Relaxed point defects in V4Mo3WO22 (Cc)

Each is one defect in a periodic cell, named by the atoms that it adds and removes. Nearby atoms may have rearranged, and its site needn't be the most stable one. Unless it was free, the lattice is the bulk crystal's, which may come from another functional.

One interstitial Cu atom (CuMo12O88V16W4, net moment 1.7 μB), relaxed in r2SCAN+U with the lattice free:
121
Lattice="-0.0045 -7.3442 -0.002 8.1753 0.0049 0.0034 4.0598 -11.0067 26.4683" pbc="T T T"
V 4.108 -6.423 0.014
O 5.687 -6.421 0.008
V 4.109 -2.768 0.018
O 5.688 -2.77 0.02
O 7.787 -4.594 0.348
O 3.698 -4.595 0.368
O 3.711 -0.924 0.368
O 7.781 -0.92 0.369
O 3.634 -6.435 1.939
O 7.734 -6.426 1.935
O 3.631 -2.759 1.945
O 7.74 -2.761 1.933
V 3.226 -8.273 2.242
O 1.648 -8.27 2.279
O 5.776 -8.274 2.347
V 7.353 -8.274 2.278
O 1.673 -4.604 2.34
V 3.253 -4.603 2.304
O 5.76 -4.595 2.305
V 7.339 -4.598 2.258
O 7.806 -8.254 4.018
O 3.644 -8.248 3.989
O 3.69 -4.588 4.026
O 7.75 -4.574 4.011
O 5.702 -8.498 5.818
Mo 4.027 -8.216 5.789
Mo 8.112 -4.542 5.826
Mo 8.087 -8.126 5.853
O 1.597 -7.924 5.923
O 3.95 -6.4 5.888
O 7.497 -6.386 5.89
O 1.613 -4.827 5.858
Mo 3.996 -4.455 5.887
O 5.682 -4.251 5.929
O 3.414 -2.712 5.878
O 8.035 -2.722 5.904
O 3.675 -8.271 7.731
O 7.684 -8.257 7.761
O 3.618 -4.586 7.767
O 7.76 -4.595 7.762
Mo 3.31 -8.273 9.496
O 1.618 -8.047 9.513
Mo 7.399 -4.597 9.545
O 5.706 -4.373 9.544
O 5.696 -8.538 9.644
W 7.407 -8.341 9.58
W 3.33 -4.673 9.615
O 3.41 -10.111 9.669
O 7.964 -10.118 9.681
O 3.88 -6.455 9.664
O 7.501 -6.441 9.69
O 1.62 -4.869 9.656
O 3.722 -11.93 11.505
O 7.677 -11.927 11.505
O 3.597 -8.258 11.483
O 7.818 -8.255 11.511
V 8.153 -11.922 13.138
O 9.738 -11.925 13.099
V 3.946 -8.253 13.123
V 4.019 -11.925 13.222
O 5.566 -8.255 13.189
V 8.176 -8.252 13.184
O 5.6 -11.925 13.309
O 9.767 -8.25 13.266
O 3.633 -10.074 13.635
O 7.8 -10.08 13.615
O 3.636 -6.435 13.636
O 7.801 -6.424 13.618
O 3.465 -11.927 15.168
O 7.829 -11.924 15.187
O 7.599 -8.253 15.22
O 3.72 -8.255 15.291
Cu 5.636 -8.254 15.39
O 9.728 -9.973 15.541
O 9.73 -6.528 15.547
V 3.138 -13.731 15.564
O 5.816 -13.698 15.596
V 7.477 -13.668 15.595
O 5.82 -10.151 15.603
V 7.482 -10.18 15.603
V 3.139 -10.125 15.562
O 3.567 -13.696 17.232
O 3.563 -10.161 17.233
O 7.81 -13.691 17.261
O 7.82 -10.162 17.264
O 3.908 -8.26 19.018
O 7.531 -8.255 19.041
O 5.694 -13.52 19.085
O 5.695 -10.344 19.069
Mo 4.01 -10.133 19.143
O 9.78 -14.025 19.228
Mo 8.098 -13.809 19.211
Mo 4.008 -13.731 19.152
O 3.44 -11.929 19.162
O 7.995 -11.931 19.185
Mo 8.099 -10.054 19.228
O 9.782 -9.835 19.251
O 3.722 -13.825 20.991
O 7.711 -13.824 21.024
O 3.747 -10.038 20.998
O 7.689 -10.037 21.021
O 9.813 -14.009 22.81
O 11.598 -11.926 22.831
O 9.798 -9.84 22.806
O 3.89 -15.602 22.936
Mo 11.505 -13.802 22.864
W 7.41 -13.725 22.91
O 5.703 -13.509 22.914
O 7.975 -11.928 22.857
O 5.721 -10.342 22.92
Mo 7.41 -10.125 22.919
W 11.508 -10.052 22.863
O 7.502 -15.601 22.953
O 11.798 -17.471 24.743
O 11.788 -13.727 24.747
O 7.773 -17.466 24.767
O 7.79 -13.739 24.764
V 4.056 -17.445 26.448
O 5.636 -17.444 26.416
V 4.058 -13.763 26.442
O 5.64 -13.764 26.405
